Relaxed structures: Fm-3m NaF(100) on P42/mmc PtS(101)

5 cells of NaF(100) on 2 of PtS(101), with [031] along [010]; the film is strained by −2.1% and −3.3% in the plane and +1.1% along its normal. The learned potential PET-MAD placed the film on the substrate, for up to three pairs of terminations. DFT then relaxed up to 6 Å on each side of the interface, with the rest of the substrate held and the rest of the film rigid, and the same atoms of each slab alone.

The interface (40 F, 40 Na, 32 Pt and 32 S atoms), relaxed in r2SCAN+rVV10:
144
Lattice="6.9529 0 0 0 7.0396 0 0 0 56" pbc="T T F"
S 0 3.448 7.403
S 3.476 3.448 7.403
Pt 1.737 2.14 8.195
Pt 5.214 2.14 8.195
Pt 0.003 5.553 8.211
Pt 3.479 5.553 8.211
S 0.001 0.762 8.859
S 3.477 0.762 8.859
S 0.002 5.122 10.414
S 3.478 5.122 10.414
Pt 0 0.27 11.133
Pt 3.477 0.27 11.133
Pt 1.74 3.781 11.129
Pt 5.217 3.781 11.129
S 0.002 2.452 11.89
S 3.478 2.452 11.89
S 0 6.826 13.396
S 3.476 6.826 13.396
Pt 0 1.975 14.151
Pt 3.476 1.975 14.151
Pt 1.738 5.495 14.151
Pt 5.215 5.495 14.151
S 0 4.164 14.907
S 3.476 4.164 14.907
S 0 1.503 16.419
S 3.476 1.503 16.419
Pt 1.738 0.172 17.174
Pt 5.215 0.172 17.174
Pt 0 3.692 17.174
Pt 3.476 3.692 17.174
S 0 5.881 17.93
S 3.476 5.881 17.93
S 0 3.22 19.442
S 3.476 3.22 19.442
Pt 1.738 1.889 20.197
Pt 5.215 1.889 20.197
Pt 0 5.409 20.197
Pt 3.476 5.409 20.197
S 0 0.558 20.953
S 3.476 0.558 20.953
S 0 4.937 22.465
S 3.476 4.937 22.465
Pt 0 0.086 23.22
Pt 3.476 0.086 23.22
Pt 1.738 3.606 23.22
Pt 5.215 3.606 23.22
S 0 2.275 23.976
S 3.476 2.275 23.976
S -0.001 6.651 25.497
S 3.475 6.663 25.507
Pt 6.943 1.812 26.231
Pt 3.477 1.829 26.258
Pt 1.739 5.335 26.323
Pt 5.214 5.347 26.338
S 3.482 3.987 27.068
S 6.947 3.98 27.052
S 6.946 1.266 28.444
S 3.46 1.331 28.504
Pt 1.732 6.943 29.031
Pt 5.205 6.949 29.06
Pt 0.057 3.424 29.223
Pt 3.357 3.557 29.273
S 0.005 5.631 29.86
S 3.462 5.714 29.89
F 0.214 2.547 31.277
F 3.031 3.362 31.479
Na 2.334 1.288 31.655
Na 5.11 2.889 32.041
Na 0.948 4.406 32.243
Na 6.425 7.005 32.27
F 4.418 0.847 32.487
F 5.72 4.906 32.625
Na 3.717 5.768 32.558
F 1.608 6.486 32.608
F 0.987 4.24 34.648
F 6.467 0.087 34.745
Na 4.365 0.78 34.719
F 2.29 1.506 34.829
Na 0.226 2.166 34.833
F 5.119 2.869 34.76
Na 3.052 3.543 34.846
Na 5.827 4.981 34.788
F 3.694 5.659 34.804
Na 1.608 6.427 34.785
Na 6.481 0.059 37.077
F 4.403 0.761 37.088
Na 2.32 1.456 37.104
F 0.234 2.174 37.104
Na 5.1 2.866 37.093
F 3.018 3.577 37.112
Na 0.939 4.278 37.081
F 5.809 4.977 37.083
Na 3.715 5.692 37.091
F 1.614 6.384 37.089
F 6.492 0.053 39.404
Na 4.406 0.757 39.404
F 2.32 1.46 39.404
Na 0.234 2.164 39.404
F 5.101 2.868 39.404
Na 3.015 3.572 39.404
F 0.929 4.276 39.404
Na 5.796 4.98 39.404
F 3.711 5.684 39.404
Na 1.625 6.388 39.404
Na 6.492 0.053 41.702
F 4.406 0.757 41.702
Na 2.32 1.46 41.702
F 0.234 2.164 41.702
Na 5.101 2.868 41.702
F 3.015 3.572 41.702
Na 0.929 4.276 41.702
F 5.796 4.98 41.702
Na 3.711 5.684 41.702
F 1.625 6.388 41.702
F 6.492 0.053 44
Na 4.406 0.757 44
F 2.32 1.46 44
Na 0.234 2.164 44
F 5.101 2.868 44
Na 3.015 3.572 44
F 0.929 4.276 44
Na 5.796 4.98 44
F 3.711 5.684 44
Na 1.625 6.388 44
Na 6.498 0.057 46.315
F 4.413 0.761 46.307
Na 2.326 1.464 46.315
F 0.242 2.169 46.307
Na 5.107 2.872 46.315
F 3.023 3.577 46.307
Na 0.935 4.28 46.315
F 5.804 4.985 46.307
Na 3.717 5.688 46.315
F 1.632 6.393 46.307
F 6.493 0.052 48.65
Na 4.407 0.755 48.607
F 2.322 1.46 48.65
Na 0.235 2.163 48.607
F 5.103 2.868 48.65
Na 3.016 3.571 48.607
F 0.931 4.276 48.65
Na 5.797 4.979 48.607
F 3.712 5.684 48.65
Na 1.626 6.387 48.607

The strained slab of Fm-3m NaF(100) alone (40 F and 40 Na atoms), relaxed in r2SCAN+rVV10:
80
Lattice="6.9529 0 0 0 7.0396 0 0 0 30.24" pbc="T T F"
F 4.409 0.737 7.033
Na 2.322 1.44 7.047
F 0.237 2.145 7.033
Na 5.103 2.849 7.049
F 3.018 3.552 7.034
F 5.8 4.961 7.037
F 1.628 6.368 7.037
Na 6.494 0.033 7.052
Na 0.932 4.256 7.053
Na 3.714 5.663 7.053
F 6.494 0.034 9.358
Na 4.407 0.736 9.35
F 2.323 1.441 9.356
Na 0.237 2.145 9.351
F 5.104 2.848 9.356
Na 3.018 3.552 9.355
F 0.932 4.256 9.36
Na 5.801 4.961 9.355
F 3.714 5.664 9.359
Na 1.627 6.369 9.356
Na 6.493 0.033 11.67
F 4.408 0.736 11.669
Na 2.322 1.44 11.669
F 0.237 2.144 11.669
Na 5.104 2.847 11.667
F 3.018 3.552 11.67
Na 0.933 4.256 11.672
F 5.799 4.96 11.67
Na 3.714 5.663 11.671
F 1.627 6.368 11.67
F 6.493 0.033 13.98
Na 4.407 0.737 13.98
F 2.321 1.441 13.98
Na 0.235 2.145 13.98
F 5.103 2.849 13.98
Na 3.017 3.553 13.98
F 0.931 4.257 13.98
Na 5.798 4.961 13.98
F 3.712 5.665 13.98
Na 1.626 6.369 13.98
Na 6.493 0.033 16.278
F 4.407 0.737 16.278
Na 2.321 1.441 16.278
F 0.235 2.145 16.278
Na 5.103 2.849 16.278
F 3.017 3.553 16.278
Na 0.931 4.257 16.278
F 5.798 4.961 16.278
Na 3.712 5.665 16.278
F 1.626 6.369 16.278
F 6.493 0.033 18.576
Na 4.407 0.737 18.576
F 2.321 1.441 18.576
Na 0.235 2.145 18.576
F 5.103 2.849 18.576
Na 3.017 3.553 18.576
F 0.931 4.257 18.576
Na 5.798 4.961 18.576
F 3.712 5.665 18.576
Na 1.626 6.369 18.576
Na 6.499 0.037 20.891
F 4.415 0.741 20.883
Na 2.327 1.445 20.891
F 0.243 2.149 20.883
Na 5.109 2.853 20.891
F 3.024 3.557 20.883
Na 0.937 4.261 20.891
F 5.805 4.965 20.883
Na 3.718 5.669 20.891
F 1.633 6.373 20.883
F 6.495 0.033 23.226
Na 4.408 0.736 23.183
F 2.323 1.441 23.226
Na 0.236 2.144 23.183
F 5.104 2.849 23.226
Na 3.017 3.552 23.183
F 0.932 4.256 23.226
Na 5.799 4.96 23.183
F 3.713 5.665 23.226
Na 1.627 6.367 23.183
